Relaxed point defects in BiAlO3 (Pcca)

Each is one defect in a periodic cell, named by the atoms that it adds and removes. Nearby atoms may have rearranged, and its site needn't be the most stable one. Unless it was free, the lattice is the bulk crystal's, which may come from another functional.

One O vacancy (Al16Bi16O47), relaxed in r2SCAN:
79
Lattice="-10.6715 0 0 5.3357 0 9.9046 -16.0072 10.1017 0" pbc="T T T"
O -2.046 1.273 0.452
O -18.081 6.3 0.499
O -12.764 6.269 0.549
O -21.943 8.887 0.525
O -7.374 1.214 0.555
O -11.241 3.917 0.597
O -5.928 3.893 0.57
O -16.584 8.95 0.593
Bi -4.124 0.322 0.844
Bi -9.328 0.046 1.098
Bi -14.664 5.08 1.107
Bi -9.31 5.103 1.082
Al -11.965 2.529 1.439
Al -6.69 2.567 1.472
Al -17.287 7.568 1.464
Al -11.958 7.561 1.466
O -10.628 1.897 2.433
O -15.906 6.933 2.412
O -5.339 1.998 2.477
O -13.298 3.048 2.506
O -8.015 3.132 2.495
O -10.611 6.947 2.459
O -13.265 8.142 2.525
O -18.543 8.063 2.599
Al -9.344 2.512 3.504
Al -3.994 2.52 3.519
Al -19.977 7.573 3.507
Al -14.638 7.566 3.501
Bi -17.432 10.068 3.828
Bi -12.016 5.016 3.89
Bi -6.675 5.04 3.895
Bi -22.654 10.065 3.862
O -15.456 8.9 4.34
O -8.58 1.179 4.387
O -10.103 3.84 4.404
O -4.741 3.868 4.406
O -13.914 6.238 4.436
O -20.762 8.883 4.415
O -3.279 1.191 4.451
O -8.597 6.225 4.456
O -5.928 1.18 5.512
O -0.602 1.182 5.458
O -7.426 3.855 5.531
O -16.589 6.244 5.507
O -11.258 6.228 5.5
O -18.113 8.918 5.521
O -12.769 8.897 5.489
O -12.739 3.854 5.565
Bi -9.357 5.05 6.045
Bi -14.723 10.097 5.983
Bi -14.677 5.055 6.061
Bi -20.039 10.097 6.066
Al -6.681 2.504 6.416
Al -1.361 2.461 6.421
Al -17.374 7.564 6.394
Al -12.034 7.556 6.389
O -8.025 1.888 7.429
O -2.717 1.872 7.417
O -13.378 6.962 7.404
O -8.037 6.95 7.409
O -10.71 8.106 7.444
O -16.061 8.156 7.438
O -10.727 2.935 7.544
O -5.364 3.091 7.458
Al -14.684 7.611 8.439
Al -9.345 7.572 8.447
Al -9.3 2.513 8.476
Al -4.001 2.533 8.462
Bi -11.988 5.066 8.815
Bi -6.653 5.069 8.836
Bi -17.35 10.055 8.82
Bi -11.98 10.086 8.807
O -13.939 9.022 9.212
O -8.589 3.877 9.331
O -3.238 3.898 9.309
O -19.272 8.968 9.273
O -4.735 1.242 9.418
O -15.424 6.284 9.368
O -10.077 6.264 9.395
